Relaxed structures from a DFT study of one Y atom on free-standing graphene with a four-atom hole (one C and its three neighbours) whose 6 rim atoms each carry one H

They can include metastable forms and reference structures, such as a clean host or a free molecule. Learned potentials proposed many of the starting structures, and made any amorphous part.

A slab (C68H6Y, net moment 1 μB), relaxed in r2SCAN+rVV10:
75
Lattice="14.7285 0 0 -7.3642 12.7552 0 0 0 14" pbc="T T F"
H -6.312 11.219 5.447
H -5.513 12.608 5.448
H 0.498 1.898 5.913
H 5.967 11.37 5.91
C 2.588 0.141 6.182
C 8.535 10.442 6.187
C -4.918 9.883 6.455
C -3.681 10.628 6.465
C -3.654 12.071 6.45
C 2.536 1.5 6.563
C 1.324 2.221 6.569
C 7.333 9.809 6.57
C 6.102 10.498 6.573
C -2.459 9.923 6.72
C 4.925 0 6.804
C -4.902 8.49 6.812
C -3.675 7.79 6.92
C -2.449 8.504 6.868
C -1.225 10.623 6.864
C -1.219 12.042 6.912
C 4.934 1.412 6.991
C 3.723 2.145 6.993
C 1.248 3.549 7.047
C -1.224 7.797 7.022
C 8.607 7.777 7
C 7.367 8.458 7.001
C -0.001 9.916 7.019
Y 14.627 0.052 7.122
C -3.672 6.374 7.081
C -1.221 6.379 7.138
C 0.004 8.5 7.058
C 4.913 9.899 7.05
C 1.229 10.622 7.134
C 1.235 12.037 7.146
C 0.008 12.747 7.072
C 7.378 1.406 7.16
C 6.155 2.115 7.156
C 3.702 3.543 7.197
C 0.006 4.243 7.244
C 2.469 4.25 7.223
C -2.443 5.667 7.152
C 0.005 5.662 7.204
C 9.835 5.662 7.168
C 1.234 6.375 7.22
C 8.609 6.368 7.165
C 1.232 7.791 7.17
C 6.146 7.777 7.204
C 2.46 8.497 7.221
C 4.917 8.491 7.227
C 2.462 9.919 7.203
C 3.692 10.628 7.245
C 9.829 1.409 7.324
C 8.605 2.116 7.253
C 6.152 3.533 7.263
C 8.607 3.534 7.27
C 11.058 3.538 7.327
C 4.927 4.247 7.301
C 7.379 4.243 7.283
C 9.834 4.244 7.257
C -2.44 4.253 7.303
C 2.461 5.667 7.309
C 7.38 5.66 7.268
C 6.15 6.364 7.305
C 3.686 7.789 7.31
C 2.461 12.741 7.299
C 11.048 2.124 7.412
C 4.922 5.661 7.354
C 3.69 6.372 7.354
C -1.219 3.547 7.452
C 3.682 12.036 7.451
C 12.249 1.43 7.762
C 12.206 0.015 7.859
C 13.453 2.175 7.859
H -0.479 1.852 8.549
H 5.516 12.244 8.553

A slab (C68H6Y, net moment 1 μB), relaxed in r2SCAN+rVV10:
75
Lattice="14.7285 0 0 -7.3642 12.7552 0 0 0 14" pbc="T T F"
H -6.229 11.107 5.715
H -5.499 12.599 5.925
H 6.097 11.248 6.01
H 0.48 1.785 6.463
C 8.564 10.41 6.55
H 5.537 12.743 6.602
C 2.563 0.114 6.711
C 6.122 10.44 6.748
C 7.346 9.753 6.859
C -4.898 9.86 6.917
C 1.329 2.216 7.001
C -3.679 10.616 6.98
C -3.661 12.061 6.971
C 2.524 1.492 7.053
C -2.462 9.921 7.25
C 4.892 9.872 7.169
C 9.822 8.489 7.3
C 3.689 10.63 7.318
C -2.456 12.749 7.328
C 1.23 3.554 7.438
C 7.357 8.438 7.362
C -2.458 8.506 7.404
C -1.232 10.626 7.38
C -1.23 12.042 7.438
C 12.288 0.069 7.515
C 4.914 1.413 7.505
C 3.708 2.146 7.474
C -3.683 7.798 7.465
C -1.232 7.801 7.529
C 6.125 7.77 7.534
C 8.595 7.771 7.456
C -0.004 8.506 7.512
C 2.45 8.505 7.529
C 4.896 8.485 7.456
C -0.004 9.92 7.475
C 2.46 9.925 7.454
C 1.228 10.628 7.509
C 3.708 12.056 7.475
C 3.683 3.549 7.641
C -0.007 4.255 7.64
C 2.452 4.258 7.623
C -1.235 6.388 7.639
C 1.221 6.383 7.63
C 11.036 6.391 7.644
C 1.222 7.798 7.569
C 3.67 7.791 7.595
C 1.232 12.042 7.586
Y 7.504 12.358 7.643
C -0.003 12.749 7.59
C 2.467 12.745 7.648
C 7.357 1.409 7.691
C 6.132 2.117 7.683
C -2.466 5.689 7.69
C -0.006 5.669 7.651
C 2.446 5.673 7.69
C 9.811 5.678 7.731
C 3.673 6.378 7.708
C 6.127 6.369 7.715
C 8.586 6.376 7.675
C 9.805 1.416 7.761
C 8.579 2.121 7.778
C 11.005 2.155 7.846
C 6.128 3.537 7.77
C 8.58 3.543 7.826
C -1.249 3.569 7.812
C 7.354 4.25 7.811
C 4.905 4.252 7.754
C 9.8 4.267 7.828
C 12.251 4.28 7.79
C 4.9 5.667 7.755
C 7.357 5.667 7.758
C 12.228 1.463 7.855
C 11.025 3.568 7.856
C 13.397 2.19 8
H -0.395 1.727 8.285

A slab (C68H6Y, net moment 1 μB), relaxed in r2SCAN+rVV10:
75
Lattice="14.7285 0 0 -7.3642 12.7552 0 0 0 14" pbc="T T F"
H -6.125 11.431 5.141
H 6.175 11.514 5.435
C 8.632 10.441 5.566
C 6.17 10.478 5.747
C 7.405 9.796 5.782
C -4.876 9.875 5.957
C 7.413 8.431 6.163
C -4.861 8.467 6.205
C 4.987 9.888 6.175
C -3.65 10.613 6.157
C 6.19 7.755 6.349
C 8.646 7.752 6.265
C -2.425 9.913 6.281
C -3.645 12.042 6.337
C 8.646 6.349 6.433
C -3.634 7.78 6.364
C -2.407 8.49 6.356
C 4.966 8.47 6.361
C 0.044 9.905 6.425
C 2.516 9.906 6.427
C -1.183 10.615 6.362
C 1.28 10.61 6.446
C 3.754 10.623 6.398
C -1.177 12.032 6.369
C -2.398 12.745 6.387
C 0.053 12.737 6.427
C 2.561 0.035 6.532
C 4.981 1.403 6.502
C 7.425 1.399 6.486
C 9.877 1.399 6.522
H 0.459 1.555 6.495
C 6.206 2.11 6.521
C 8.65 2.109 6.517
C 11.113 2.123 6.54
C 8.647 3.529 6.524
C 7.424 4.231 6.527
C 7.421 5.646 6.489
C 9.872 5.657 6.517
C 6.194 6.349 6.49
C -3.634 6.372 6.502
C -1.181 7.788 6.485
C 1.277 7.778 6.533
C 3.741 7.777 6.502
C 0.049 8.489 6.476
C 2.508 8.488 6.474
C 1.275 12.023 6.456
C 2.504 12.726 6.546
C 2.557 1.426 6.594
C 1.351 2.136 6.644
C 3.777 2.132 6.586
C 6.198 3.526 6.555
C 4.976 4.241 6.605
C 9.871 4.243 6.576
C -2.407 5.677 6.633
C 4.969 5.653 6.585
C -1.178 6.375 6.627
C 1.273 6.36 6.648
C 3.738 6.362 6.605
C 3.739 12.015 6.618
C 3.75 3.539 6.653
C 11.096 3.548 6.685
C 2.517 4.241 6.742
C 0.042 5.651 6.722
C 2.51 5.654 6.69
H -5.75 12.302 6.675
C 12.331 1.418 6.818
C 1.285 3.508 6.794
C -2.411 4.277 6.799
C 0.024 4.228 6.891
C 12.243 0.029 7.036
C -1.213 3.575 7.069
H 5.777 12.263 7.34
C 13.316 2.198 7.502
H -0.581 1.663 7.936
Y 11.241 1.543 8.859

A slab (C68H6Y, net moment 1 μB), relaxed in r2SCAN+rVV10:
75
Lattice="14.7285 0 0 -7.3642 12.7552 0 0 0 14" pbc="T T F"
H 5.918 11.305 5.491
H -6.129 11.409 5.481
C 8.567 10.494 6.079
C 7.341 9.849 6.308
C 6.08 10.526 6.264
H 0.447 1.829 6.369
C -4.91 9.91 6.446
C -3.681 10.636 6.588
C 4.947 0.021 6.726
C -4.899 8.506 6.695
C 7.366 8.488 6.734
C -2.455 9.929 6.721
C -3.65 12.07 6.695
C -1.202 12.057 6.745
C 7.385 0.011 6.827
C -3.671 7.804 6.84
C 8.601 7.799 6.788
C -2.445 8.51 6.825
C 4.897 9.913 6.772
C -1.219 10.636 6.78
C 2.559 0.064 6.901
C 4.949 1.437 6.868
C 7.388 1.43 6.891
C 2.518 1.459 6.923
C 6.17 2.144 6.917
C 1.32 2.187 6.912
C 8.607 6.388 6.931
C 6.144 7.801 6.914
C 0.002 9.926 6.895
C 1.23 10.634 6.941
C 1.238 12.051 6.904
C 8.608 2.139 6.986
C 3.741 2.164 6.962
C 6.162 3.561 6.998
C 8.609 3.556 7.012
C 7.385 4.268 7.002
C 7.381 5.684 6.991
C 9.833 5.681 6.987
C -3.67 6.389 6.975
C 6.153 6.392 7.022
C -1.221 7.802 6.967
C 0.004 8.509 6.975
C 2.457 8.509 7.047
C 4.91 8.509 6.953
C 2.458 9.927 7
C 3.688 10.637 7.009
Y 7.018 12.619 6.981
C 9.819 0.003 7.061
C 9.823 1.426 7.097
C 3.715 3.57 7.082
C 4.939 4.276 7.069
C 9.832 4.266 7.056
C -2.445 5.679 7.098
C 4.928 5.688 7.107
C -1.22 6.387 7.104
C 1.23 7.799 7.066
C 3.688 7.807 7.095
C 1.254 3.556 7.185
C 11.051 3.555 7.188
C -2.449 4.265 7.249
C 2.483 4.271 7.209
C 0.004 5.669 7.199
C 2.47 5.686 7.215
C 1.234 6.384 7.164
C 3.697 6.393 7.162
C 3.662 12.045 7.247
C 11.03 2.142 7.26
C 0.002 4.252 7.307
H -5.597 12.216 7.322
C -1.236 3.554 7.469
C 12.2 1.442 7.68
C 12.145 0.013 7.754
C 13.387 2.179 7.853
H -0.516 1.778 8.453
H 5.389 12.243 8.519
